Relaxed surfaces of Co7Ge3Mn2 (I4/mmm)

Miller indices refer to the conventional cell with roughly a = 4.0 Å, c = 17.1 Å. A slab's termination, or an adsorbate's site, needn't be the most stable one. Unless it was free, the lattice is the bulk crystal's, which may come from another functional.

A (116) slab (42 Co, 18 Ge and 12 Mn atoms, net moment 98.9 μB), relaxed in r2SCAN:
72
Lattice="5.6788 0 0 0 12.0871 0 0 0 24.4112" pbc="T T F"
Ge 2.839 0.029 7.06
Mn 0 4.06 7.12
Mn 0 8.054 7.129
Co 1.403 1.946 7.182
Co 4.276 1.946 7.182
Ge 2.839 3.969 7.175
Co 1.511 6.057 7.166
Co 4.167 6.057 7.166
Ge 2.839 8.111 7.154
Co 0 0.009 7.258
Co 1.456 10.15 7.287
Co 4.223 10.15 7.287
Ge 0 6.053 9.118
Ge 0 2.037 9.19
Mn 2.839 2.024 9.178
Co 1.418 4.051 9.173
Co 4.261 4.051 9.173
Mn 2.839 6.066 9.19
Co 1.418 8.106 9.216
Co 4.26 8.106 9.216
Ge 0 10.085 9.206
Co 2.839 10.091 9.204
Co 1.445 12.062 9.182
Co 4.234 12.062 9.182
Mn 0 0.024 11.202
Ge 2.839 0.047 11.231
Co 1.419 2.045 11.195
Co 4.26 2.045 11.195
Mn 0 4.064 11.185
Ge 2.839 4.053 11.169
Co 1.41 6.1 11.216
Co 4.268 6.1 11.216
Co 0 8.081 11.214
Ge 2.839 8.074 11.21
Co 1.418 10.069 11.19
Co 4.261 10.069 11.19
Co 1.421 0.037 13.217
Co 4.258 0.037 13.217
Ge 0 2.035 13.18
Mn 2.839 2.058 13.209
Co 1.421 4.1 13.221
Co 4.257 4.1 13.221
Ge 0 6.096 13.202
Co 2.839 6.088 13.197
Co 1.429 8.069 13.195
Co 4.25 8.069 13.195
Ge 0 10.116 13.243
Mn 2.839 10.105 13.226
Ge 2.839 0.045 15.221
Mn 0 0.058 15.233
Co 1.395 2.108 15.229
Co 4.284 2.108 15.229
Co 0 4.078 15.207
Ge 2.839 4.085 15.206
Co 1.421 6.064 15.196
Co 4.258 6.064 15.196
Mn 0 8.103 15.221
Co 1.421 10.118 15.238
Co 4.258 10.118 15.238
Ge 2.839 8.116 15.293
Co 1.383 4.019 17.124
Co 4.295 4.019 17.124
Co 1.437 0.136 17.23
Co 4.242 0.136 17.23
Co 2.839 2.073 17.154
Co 1.328 8.112 17.246
Co 4.351 8.112 17.246
Ge 0 10.201 17.236
Ge 0 6.058 17.257
Mn 2.839 6.116 17.282
Mn 2.839 10.109 17.291
Ge 0 2.053 17.351

A (100) slab (42 Co, 18 Ge and 12 Mn atoms, net moment 99 μB), relaxed in r2SCAN:
72
Lattice="4.0155 0 0 0 17.151 0 0 0 24.3188" pbc="T T F"
Ge 0 8.576 6.996
Ge 0 2.788 7.127
Co 2.008 4.169 7.146
Mn 0 5.697 7.069
Mn 0 11.454 7.069
Co 2.008 12.982 7.146
Ge 0 14.363 7.127
Co 2.008 1.344 7.178
Co 2.008 7.22 7.243
Co 2.008 9.931 7.243
Co 2.008 15.807 7.178
Co 0 0 7.251
Co 0 4.265 9.138
Ge 2.008 5.65 9.101
Co 0 7.191 9.101
Co 0 9.96 9.101
Ge 2.008 11.501 9.101
Co 0 12.886 9.138
Ge 2.008 0 9.17
Co 0 1.392 9.213
Mn 2.008 2.84 9.162
Co 2.008 8.576 9.172
Mn 2.008 14.311 9.162
Co 0 15.759 9.213
Mn 0 5.715 11.131
Co 2.008 7.171 11.146
Ge 0 8.576 11.122
Co 2.008 9.98 11.146
Mn 0 11.436 11.131
Co 0 0 11.197
Co 2.008 1.385 11.19
Ge 0 2.881 11.165
Co 2.008 4.287 11.157
Co 2.008 12.864 11.157
Ge 0 14.27 11.165
Co 2.008 15.766 11.19
Co 0 7.19 13.129
Co 2.008 8.576 13.122
Co 0 9.961 13.129
Ge 2.008 0 13.196
Co 0 1.405 13.172
Mn 2.008 2.86 13.188
Co 0 4.289 13.161
Ge 2.008 5.694 13.154
Ge 2.008 11.457 13.154
Co 0 12.862 13.161
Mn 2.008 14.291 13.188
Co 0 15.746 13.172
Co 0 0 15.146
Co 2.008 7.183 15.106
Ge 0 8.576 15.149
Co 2.008 9.968 15.106
Co 2.008 1.385 15.218
Ge 0 2.926 15.217
Co 2.008 4.31 15.181
Mn 0 5.736 15.157
Mn 0 11.415 15.157
Co 2.008 12.841 15.181
Ge 0 14.226 15.217
Co 2.008 15.766 15.218
Co 0 1.355 17.076
Co 0 7.232 17.14
Co 2.008 8.576 17.068
Co 0 9.919 17.14
Co 0 15.796 17.076
Mn 2.008 2.879 17.25
Co 0 4.407 17.173
Ge 2.008 5.787 17.192
Ge 2.008 11.364 17.192
Co 0 12.744 17.173
Mn 2.008 14.272 17.25
Ge 2.008 0 17.323

A (101) slab (21 Co, 9 Ge and 6 Mn atoms, net moment 49.3 μB), relaxed in r2SCAN with the first 14 atoms held:
36
Lattice="4.0155 0 0 -2.0078 8.8074 0 0 0 25.6832" pbc="T T F"
Co 2.008 3.259 10.724
Mn 0 4.653 11.05
Co 2.008 6.083 11.385
Ge 0 7.434 11.701
Co 2.008 8.785 12.017
Mn 2.008 1.409 12.352
Co 0 2.802 12.679
Ge 2.008 4.175 13
Co 0 5.626 13.34
Co 2.008 6.977 13.656
Co 0 8.328 13.972
Ge 0 0.971 14.312
Co 2.008 2.344 14.633
Mn 0 3.737 14.96
Mn -0.002 5.547 7.183
Co 2.005 7.063 7.689
Ge -0.003 8.414 7.655
Co -0.002 0.843 8.206
Mn 2.006 2.343 8.325
Co -0.002 3.68 8.828
Ge 2.006 4.997 8.955
Co -0.002 6.552 9.413
Co 2.008 7.888 9.817
Co 2.006 0.439 10.03
Ge -0.001 1.886 10.408
Co 2.008 5.156 15.266
Ge 0.007 6.52 15.594
Co 2.007 7.883 15.873
Mn 2.007 0.486 16.202
Co 0.001 1.894 16.706
Ge 2.008 3.313 16.961
Co -0.001 4.772 17.23
Co 2.009 6.065 17.47
Co 0.002 7.395 17.823
Ge 2.01 8.698 18.205
Co 2.01 1.293 18.433

A (001) slab (14 Co, 6 Ge and 4 Mn atoms, net moment 32.7 μB), relaxed in r2SCAN with the first 12 atoms held:
24
Lattice="4.0155 0 0 0 4.0155 0 0 0 29.9615" pbc="T T F"
Ge 0 0 11.405
Mn 2.008 2.008 11.385
Co 2.008 0 12.815
Co 0 2.008 12.815
Mn 0 0 14.246
Ge 2.008 2.008 14.226
Co 2.008 0 15.716
Co 0 2.008 15.716
Ge 0 0 17.103
Co 2.008 2.008 17.103
Co 2.008 0 18.491
Co 0 2.008 18.491
Co 2.008 0 7.257
Co 0 2.008 7.257
Co 0 0 8.422
Ge 2.008 2.008 8.593
Co 2.008 0 9.966
Co 0 2.008 9.966
Mn 0 0 19.959
Ge 2.008 2.008 19.97
Co 2.008 0 21.412
Co 0 2.008 21.412
Ge 0 0 22.752
Mn 2.008 2.008 22.903
